Relaxed structures: P63/mmc Os(10-10) on I4/mmm Sr4As2O(110)

5 cells of Os(10-10) on 1 of Sr4As2O(110), with [2-423] along [1-10]; the film is strained by −0.8% and −4.5% in the plane and +1.6% along its normal. The learned potential PET-MAD placed the film on the substrate, for up to three pairs of terminations. DFT then relaxed up to 6 Å on each side of the interface, with the rest of the substrate held and the rest of the film rigid, and the same atoms of each slab alone.

The interface (14 As, 7 O, 50 Os and 28 Sr atoms), relaxed in r2SCAN+rVV10:
99
Lattice="6.8432 0 0 -3.4216 8.151 0 0 0 48" pbc="T T F"
Sr 1.323 8.143 6.584
O 3.248 8.126 7.937
As 3.572 2.305 8.185
Sr 0.092 2.763 8.225
Sr 3.522 5.395 8.223
As 0.147 5.838 8.192
Sr -1.573 8.15 9.437
Sr 1.838 8.149 9.873
As 0.056 2.225 11.446
Sr 3.396 2.799 11.45
As 3.479 5.924 11.45
O -0.02 8.146 11.397
Sr -0.024 5.353 11.451
Sr 1.711 0 13.106
Sr 5.132 0 13.106
O 0 0 14.817
As 3.422 2.215 14.817
Sr 0 2.824 14.817
Sr 3.422 5.327 14.817
As 0 5.936 14.817
Sr 1.711 0 16.527
Sr 5.132 0 16.527
O 3.422 0 18.238
As 0 2.215 18.238
Sr 3.422 2.824 18.238
Sr 0 5.327 18.238
As 3.422 5.936 18.238
Sr 1.711 0 19.949
Sr 5.132 0 19.949
O 0 0 21.66
As 3.422 2.215 21.66
Sr 0 2.824 21.66
Sr 3.422 5.327 21.66
As 0 5.936 21.66
Sr 1.711 0 23.371
Sr 5.132 0 23.371
As 0.137 2.324 24.914
Sr 3.298 2.898 25.036
Sr -0.034 5.374 25.084
As 3.43 5.97 25.061
O -0.009 8.102 25.174
Sr 5.455 0.304 26.398
Sr -1.523 7.963 27.155
O 3.282 8.077 28.268
Sr 3.331 5.41 28.681
Sr 0.202 2.432 28.831
As 3.581 2.351 28.815
As -0.494 5.394 28.893
Sr 1.121 7.745 29.211
Os 2.728 3.264 31.13
Os 0.7 4.935 31.11
Os -1.381 6.549 31.119
Os 0.019 0.029 31.229
Os 4.812 1.704 31.207
Os 2.398 0.804 31.936
Os -1.712 4.118 31.936
Os 3.062 5.717 31.929
Os 0.367 2.485 31.964
Os 1.021 7.359 32.033
Os 5.829 0.846 33.516
Os 3.756 2.48 33.511
Os 1.712 4.103 33.522
Os -0.345 5.73 33.502
Os -2.403 7.361 33.522
Os 3.42 0.033 34.319
Os 1.378 1.666 34.327
Os -0.685 3.295 34.315
Os 4.107 4.921 34.314
Os 2.05 6.547 34.34
Os 0.004 0.03 35.934
Os 4.792 1.659 35.922
Os 2.741 3.29 35.922
Os 0.681 4.919 35.921
Os -1.369 6.549 35.922
Os 2.396 0.844 36.747
Os 0.343 2.474 36.747
Os -1.71 4.104 36.747
Os 3.08 5.734 36.747
Os 1.027 7.364 36.747
Os 5.819 0.844 38.344
Os 3.766 2.474 38.344
Os 1.713 4.104 38.344
Os -0.34 5.734 38.344
Os -2.393 7.364 38.344
Os 3.425 0.027 39.155
Os 1.373 1.657 39.155
Os -0.68 3.288 39.155
Os 4.11 4.918 39.155
Os 2.057 6.548 39.155
Os 0.002 0.033 40.722
Os 4.793 1.663 40.722
Os 2.74 3.293 40.722
Os 0.687 4.923 40.722
Os -1.366 6.553 40.722
Os 2.4 0.844 41.438
Os 0.347 2.475 41.438
Os -1.706 4.105 41.438
Os 3.084 5.735 41.438
Os 1.031 7.365 41.438

The slab of I4/mmm Sr4As2O(110) alone (14 As, 7 O and 28 Sr atoms), relaxed in r2SCAN+rVV10:
49
Lattice="6.8432 0 0 -3.4216 8.151 0 0 0 38.4" pbc="T T F"
Sr 1.323 8.143 7.546
O 3.248 8.126 8.899
As 3.572 2.305 9.148
Sr 0.092 2.763 9.187
Sr 3.522 5.395 9.185
As 0.147 5.838 9.154
Sr -1.573 8.15 10.4
Sr 1.838 8.149 10.835
As 0.056 2.225 12.408
Sr 3.396 2.799 12.412
Sr -0.024 5.353 12.414
As 3.479 5.924 12.412
O -0.02 8.146 12.36
Sr 1.711 0 14.068
Sr 5.132 0 14.068
O 0 0 15.779
As 3.422 2.215 15.779
Sr 0 2.824 15.779
Sr 3.422 5.327 15.779
As 0 5.936 15.779
Sr 1.711 0 17.49
Sr 5.132 0 17.49
O 3.422 0 19.201
As 0 2.215 19.201
Sr 3.422 2.824 19.201
Sr 0 5.327 19.201
As 3.422 5.936 19.201
Sr 1.711 0 20.912
Sr 5.132 0 20.912
O 0 0 22.622
As 3.422 2.215 22.622
Sr 0 2.824 22.622
Sr 3.422 5.327 22.622
As 0 5.936 22.622
Sr 1.711 0 24.333
Sr 5.132 0 24.333
As 0.057 2.219 26.001
Sr 3.391 2.794 25.995
Sr -0.032 5.359 25.987
As 3.479 5.928 25.992
O -0.023 8.143 26.055
Sr 1.837 8.144 27.576
Sr -1.575 8.148 28.023
Sr 0.069 2.787 29.184
Sr 3.498 5.383 29.195
As 3.59 2.299 29.271
As 0.155 5.84 29.262
O 3.245 8.096 29.521
Sr 1.333 8.133 30.864

The strained slab of P63/mmc Os(10-10) alone (50 Os atoms), relaxed in r2SCAN+rVV10:
50
Lattice="6.8432 0 0 -3.4216 8.151 0 0 0 24" pbc="T T F"
Os -0.002 0.039 6.868
Os 4.788 1.67 6.868
Os 2.735 3.3 6.868
Os 0.682 4.93 6.868
Os -1.371 6.56 6.868
Os 2.392 0.855 7.591
Os 0.339 2.485 7.591
Os -1.713 4.115 7.591
Os 3.077 5.745 7.591
Os 1.024 7.375 7.591
Os 5.814 0.855 9.184
Os 3.761 2.485 9.184
Os 1.708 4.115 9.184
Os -0.345 5.745 9.184
Os -2.398 7.376 9.184
Os 3.419 0.04 9.99
Os 1.366 1.67 9.99
Os -0.687 3.3 9.99
Os 4.103 4.93 9.99
Os 2.05 6.561 9.99
Os -0.003 0.04 11.584
Os 4.788 1.67 11.584
Os 2.735 3.3 11.584
Os 0.682 4.93 11.584
Os -1.371 6.561 11.584
Os 2.392 0.855 12.407
Os 0.339 2.485 12.407
Os -1.714 4.115 12.407
Os 3.076 5.745 12.407
Os 1.023 7.376 12.407
Os 5.815 0.855 14.004
Os 3.762 2.485 14.004
Os 1.709 4.115 14.004
Os -0.344 5.745 14.004
Os -2.397 7.375 14.004
Os 3.422 0.038 14.815
Os 1.369 1.669 14.815
Os -0.684 3.299 14.815
Os 4.106 4.929 14.815
Os 2.053 6.559 14.815
Os -0.001 0.044 16.381
Os 4.789 1.674 16.381
Os 2.736 3.304 16.381
Os 0.683 4.934 16.381
Os -1.37 6.565 16.381
Os 2.396 0.856 17.097
Os 0.343 2.486 17.097
Os -1.71 4.116 17.097
Os 3.081 5.746 17.097
Os 1.028 7.376 17.097
